Relaxed structures from a DFT study of CHCHCHCCH adsorbed on Si-terminated hexagonal MoSi2(10-11)

They can include metastable forms and reference structures, such as a clean host or a free molecule. Learned potentials proposed many of the starting structures, and made any amorphous part.

A slab (C5H4Mo18Si42), relaxed in rev-vdW-DF2 with the first 27 atoms held:
69
Lattice="10.3614 0 0 -1.1248 10.3002 0 0 0 22.5" pbc="T T F"
Si 4.466 0.665 6
Si 9.451 2.389 6.018
Si 7.545 4.098 6
Si 2.169 5.822 6.018
Si 0.262 7.532 6
Si 5.248 9.255 6.018
Si 1.502 1.751 6.596
Si 4.58 5.184 6.596
Si 7.659 8.617 6.596
Si 7.383 1.099 7.139
Mo 5.476 2.832 7.148
Si 0.1 4.532 7.139
Mo 8.555 6.265 7.148
Si 3.179 7.965 7.139
Mo 1.273 9.699 7.148
Mo 9.818 0.487 7.717
Mo 2.536 3.92 7.717
Mo 5.614 7.354 7.717
Si 3.408 1.566 8.296
Mo 8.417 3.292 8.287
Si 6.487 4.999 8.296
Mo 1.134 6.726 8.287
Si -0.796 8.433 8.296
Mo 4.213 10.159 8.287
Si 0.491 2.657 8.839
Si 3.57 6.09 8.839
Si 6.649 9.524 8.839
Si 1.389 0.375 9.365
Si 6.359 2.114 9.442
Si 4.468 3.809 9.385
Si 9.432 5.529 9.42
Si 7.546 7.225 9.372
Si 2.156 8.981 9.414
Si 8.776 1.463 10.026
Si 4.545 8.332 10.049
Si 1.484 4.907 10.066
Mo 2.348 2.555 10.479
Mo 8.499 9.422 10.474
Si 4.279 0.841 10.591
Mo 5.426 5.981 10.563
Si 0.07 7.711 10.568
Si 7.329 4.237 10.667
Mo 6.708 0.165 11.141
Mo 9.797 3.634 11.146
Mo 2.466 7.08 11.144
Mo 8.358 6.503 11.618
Mo 1.051 9.924 11.598
Mo 5.222 2.998 11.673
Si 6.487 8.159 11.735
Si 0.3 1.278 11.824
Si 3.351 4.685 11.799
Si 0.386 5.845 12.205
Si 3.44 9.284 12.235
Si 7.803 2.293 12.273
Si 4.401 7.011 12.722
Si 3.156 1.713 12.839
Si 1.491 3.451 12.835
Si 9.414 8.6 12.826
Si 7.655 10.271 12.822
Si 6.548 5.553 13.104
C 6.592 2.632 13.613
C 6.01 3.885 13.832
H 6.299 1.788 14.252
C 5.285 6.46 14.3
H 5.647 7.36 14.819
C 5.071 4.13 14.919
C 4.725 5.415 15.177
H 4.701 3.289 15.516
H 4.077 5.682 16.016

A slab (C5H4Mo18Si42), relaxed in rev-vdW-DF2 with the first 27 atoms held:
69
Lattice="10.3614 0 0 -1.1248 10.3002 0 0 0 22.5" pbc="T T F"
Si 4.466 0.665 6
Si 9.451 2.389 6.018
Si 7.545 4.098 6
Si 2.169 5.822 6.018
Si 0.262 7.532 6
Si 5.248 9.255 6.018
Si 1.502 1.751 6.596
Si 4.58 5.184 6.596
Si 7.659 8.617 6.596
Si 7.383 1.099 7.139
Mo 5.476 2.832 7.148
Si 0.1 4.532 7.139
Mo 8.555 6.265 7.148
Si 3.179 7.965 7.139
Mo 1.273 9.699 7.148
Mo 9.818 0.487 7.717
Mo 2.536 3.92 7.717
Mo 5.614 7.354 7.717
Si 3.408 1.566 8.296
Mo 8.417 3.292 8.287
Si 6.487 4.999 8.296
Mo 1.134 6.726 8.287
Si -0.796 8.433 8.296
Mo 4.213 10.159 8.287
Si 0.491 2.657 8.839
Si 3.57 6.09 8.839
Si 6.649 9.524 8.839
Si 4.467 3.805 9.345
Si 1.391 0.371 9.371
Si 6.361 2.103 9.428
Si 9.425 5.511 9.442
Si 7.553 7.242 9.37
Si 2.168 8.984 9.416
Si 8.764 1.49 10.137
Si 1.474 4.917 10.086
Si 4.563 8.348 10.066
Mo 2.322 2.557 10.49
Mo 5.417 5.99 10.468
Si 0.078 7.683 10.527
Mo 8.51 9.419 10.518
Si 4.287 0.846 10.585
Si 7.359 4.255 10.604
Mo 2.498 7.076 11.144
Mo 6.72 0.197 11.215
Mo 9.816 3.621 11.218
Mo 5.213 3.088 11.573
Mo 8.33 6.489 11.612
Mo 1.084 9.884 11.594
Si 0.398 1.232 11.845
Si 3.393 4.762 11.807
Si 6.414 8.082 11.787
Si 3.484 9.286 12.24
Si 0.362 5.921 12.256
Si 7.428 2.429 12.357
Si 3.224 1.701 12.833
Si 1.622 3.534 12.849
Si 6.26 5.188 12.812
Si 4.528 6.891 12.841
Si -0.814 8.539 12.814
Si 7.543 10.247 12.841
C 8.983 2.861 13.255
C 9.664 1.563 13.49
H 8.966 3.583 14.081
C 8.386 9.226 14.249
H 7.883 8.354 14.682
C 10.166 1.198 14.813
C 8.933 10.197 15.199
H 0.175 1.976 15.487
H 9.229 9.878 16.201

A slab (C5H4Mo18Si42), relaxed in rev-vdW-DF2 with the first 27 atoms held:
69
Lattice="10.3614 0 0 -1.1248 10.3002 0 0 0 22.5" pbc="T T F"
Si 4.466 0.665 6
Si 9.451 2.389 6.018
Si 7.545 4.098 6
Si 2.169 5.822 6.018
Si 0.262 7.532 6
Si 5.248 9.255 6.018
Si 1.502 1.751 6.596
Si 4.58 5.184 6.596
Si 7.659 8.617 6.596
Si 7.383 1.099 7.139
Mo 5.476 2.832 7.148
Si 0.1 4.532 7.139
Mo 8.555 6.265 7.148
Si 3.179 7.965 7.139
Mo 1.273 9.699 7.148
Mo 9.818 0.487 7.717
Mo 2.536 3.92 7.717
Mo 5.614 7.354 7.717
Si 3.408 1.566 8.296
Mo 8.417 3.292 8.287
Si 6.487 4.999 8.296
Mo 1.134 6.726 8.287
Si -0.796 8.433 8.296
Mo 4.213 10.159 8.287
Si 0.491 2.657 8.839
Si 3.57 6.09 8.839
Si 6.649 9.524 8.839
Si 1.378 0.38 9.372
Si 6.362 2.079 9.401
Si 4.47 3.807 9.358
Si 9.452 5.529 9.446
Si 7.554 7.21 9.398
Si 2.146 8.972 9.411
Si 4.533 8.349 10.027
Si 8.768 1.491 10.131
Si 1.487 4.906 10.073
Mo 2.316 2.557 10.492
Si 7.323 4.19 10.544
Mo 5.478 5.998 10.513
Mo 8.492 9.406 10.497
Si 4.276 0.816 10.558
Si 0.074 7.697 10.598
Mo 6.726 0.183 11.19
Mo 9.764 3.668 11.205
Mo 2.525 7.062 11.162
Mo 5.215 3.003 11.567
Si 6.491 8.167 11.624
Mo 1.079 9.916 11.59
Si 3.352 4.674 11.821
Mo 8.411 6.505 11.824
Si 0.334 1.292 11.866
Si 0.501 5.857 12.242
Si 3.448 9.283 12.25
Si 7.551 2.316 12.352
Si 4.57 7.099 12.712
Si 3.219 1.706 12.813
Si -0.85 8.698 12.805
Si 8.866 0.047 12.855
Si 1.517 3.469 12.878
Si 6.112 4.807 12.891
C 8.656 3.496 13.295
C 7.944 4.75 13.419
C 5.733 6.328 14.002
C 7.144 6.911 14.036
H 9.314 3.173 14.111
C 8.22 5.953 14.111
H 7.285 7.883 14.519
H 9.113 6.14 14.714
H 5.358 6.117 15.017
